Relaxed structures: Fm-3m NaBr(100) on I-4 ZnGa2Te4(100)

4 cells of NaBr(100) on 1 of ZnGa2Te4(100), with [001] along [010]; the film is strained by +1.5% and +0.4% in the plane and −0.1% along its normal. The learned potential PET-MAD placed the film on the substrate, for up to three pairs of terminations. DFT then relaxed up to 6 Å on each side of the interface, with the rest of the substrate held and the rest of the film rigid, and the same atoms of each slab alone.

The interface (28 Br, 16 Ga, 28 Na, 32 Te and 8 Zn atoms), relaxed in r2SCAN+rVV10:
112
Lattice="5.9775 0 0 0 11.8225 0 0 0 60.48" pbc="T T F"
Te 4.536 7.309 7.746
Te 1.435 10.416 7.834
Ga 5.94 8.798 9.253
Zn 3.367 6.391 9.769
Ga 2.614 11.374 9.836
Te 1.415 1.615 10.839
Te 4.578 4.334 10.86
Te 1.5 7.566 11.1
Te 4.485 10.184 11.097
Zn 0.006 0.038 12.483
Ga 3.004 2.971 12.479
Ga 0.007 5.898 12.471
Te 4.397 7.489 13.87
Te 1.596 10.245 13.886
Te 4.569 1.577 14.073
Te 1.393 4.334 14.058
Ga 2.989 0 15.466
Zn 2.989 5.911 15.466
Ga 0 8.867 15.466
Te 1.409 1.577 16.859
Te 4.585 4.334 16.875
Te 4.381 10.245 17.046
Te 1.58 7.489 17.062
Zn 0 0 18.455
Ga 2.989 2.956 18.455
Ga 0 5.911 18.455
Te 4.397 7.489 19.848
Te 1.596 10.245 19.863
Te 1.393 4.334 20.035
Te 4.569 1.577 20.051
Ga 2.989 0 21.444
Zn 2.989 5.911 21.444
Ga 0 8.867 21.444
Te 1.409 1.577 22.836
Te 4.585 4.334 22.852
Te 1.58 7.489 23.04
Te 4.381 10.245 23.024
Zn 0 0 24.432
Ga 2.989 2.956 24.432
Ga 0 5.911 24.432
Te 4.397 7.489 25.825
Te 1.596 10.245 25.841
Te 4.569 1.577 26.028
Te 1.393 4.334 26.012
Zn 2.973 5.96 27.413
Ga 5.97 8.876 27.415
Ga 2.985 11.803 27.426
Te 1.495 1.651 28.768
Te 4.462 4.29 28.798
Te 4.394 10.231 29.027
Te 1.567 7.532 29.071
Ga 0.363 5.453 30.049
Zn 5.635 0.461 30.109
Ga 3.022 2.88 30.616
Te 1.484 4.417 32.042
Te 4.367 1.318 32.103
Br 2.606 8.627 34.93
Na 5.579 2.711 35.019
Br 5.54 5.694 34.996
Br 2.572 2.732 35.088
Na 2.583 5.708 35.102
Na 5.594 8.615 35.126
Br 5.669 11.521 35.06
Na 2.662 11.578 35.063
Na 2.602 8.63 37.941
Na 2.591 2.714 37.997
Br 5.579 2.713 37.97
Br 2.584 5.681 37.99
Na 5.573 5.658 37.962
Br 5.59 8.614 37.999
Br 2.622 11.573 37.982
Na 5.61 11.581 37.983
Br 2.599 2.712 40.921
Na 5.587 2.712 40.921
Na 2.599 5.667 40.921
Br 5.587 5.667 40.921
Br 2.599 8.623 40.921
Na 5.587 8.623 40.921
Na 2.599 11.579 40.921
Br 5.587 11.579 40.921
Na 2.599 2.712 43.863
Br 5.587 2.712 43.863
Br 2.599 5.667 43.863
Na 5.587 5.667 43.863
Na 2.599 8.623 43.863
Br 5.587 8.623 43.863
Br 2.599 11.579 43.863
Na 5.587 11.579 43.863
Br 2.599 2.712 46.804
Na 5.587 2.712 46.804
Na 2.599 5.667 46.804
Br 5.587 5.667 46.804
Br 2.599 8.623 46.804
Na 5.587 8.623 46.804
Na 2.599 11.579 46.804
Br 5.587 11.579 46.804
Br 5.589 2.711 49.73
Br 2.6 5.667 49.73
Br 5.589 8.622 49.73
Br 2.6 11.578 49.73
Na 2.611 2.717 49.765
Na 5.6 5.673 49.765
Na 2.611 8.629 49.765
Na 5.6 11.584 49.765
Na 5.593 2.712 52.62
Na 2.604 5.668 52.62
Na 5.593 8.623 52.62
Na 2.604 11.579 52.62
Br 2.603 2.71 52.746
Br 5.592 5.665 52.746
Br 2.603 8.621 52.746
Br 5.591 11.577 52.746

The strained slab of Fm-3m NaBr(100) alone (28 Br and 28 Na atoms), relaxed in r2SCAN+rVV10:
56
Lattice="5.9775 0 0 0 11.8225 0 0 0 32" pbc="T T F"
Br 2.608 2.71 7.121
Br 5.595 5.669 7.117
Br 2.607 8.624 7.12
Br 5.595 11.577 7.123
Na 2.61 5.667 7.244
Na 5.594 8.626 7.244
Na 2.606 11.583 7.247
Na 5.595 2.714 7.251
Na 2.599 2.709 10.094
Br 5.592 2.713 10.133
Br 2.598 5.665 10.129
Na 5.598 5.674 10.089
Na 2.606 8.62 10.089
Br 5.591 8.62 10.131
Br 2.601 11.576 10.132
Na 5.591 11.575 10.092
Br 2.596 2.71 13.059
Na 5.584 2.71 13.059
Na 2.596 5.665 13.059
Br 5.584 5.665 13.059
Br 2.596 8.621 13.059
Na 5.584 8.621 13.059
Na 2.596 11.577 13.059
Br 5.584 11.577 13.059
Na 2.596 2.71 16
Br 5.584 2.71 16
Br 2.596 5.665 16
Na 5.584 5.665 16
Na 2.596 8.621 16
Br 5.584 8.621 16
Br 2.596 11.577 16
Na 5.584 11.577 16
Br 2.596 2.71 18.941
Na 5.584 2.71 18.941
Na 2.596 5.665 18.941
Br 5.584 5.665 18.941
Br 2.596 8.621 18.941
Na 5.584 8.621 18.941
Na 2.596 11.577 18.941
Br 5.584 11.577 18.941
Na 2.608 2.715 21.902
Br 5.586 2.709 21.867
Br 2.597 5.665 21.867
Na 5.597 5.671 21.902
Na 2.608 8.627 21.902
Br 5.586 8.62 21.867
Br 2.597 11.576 21.867
Na 5.597 11.582 21.902
Na 5.59 2.71 24.757
Na 2.601 5.666 24.757
Na 5.59 8.621 24.757
Na 2.601 11.577 24.757
Br 2.6 2.708 24.883
Br 5.589 5.663 24.883
Br 2.6 8.619 24.883
Br 5.588 11.575 24.883
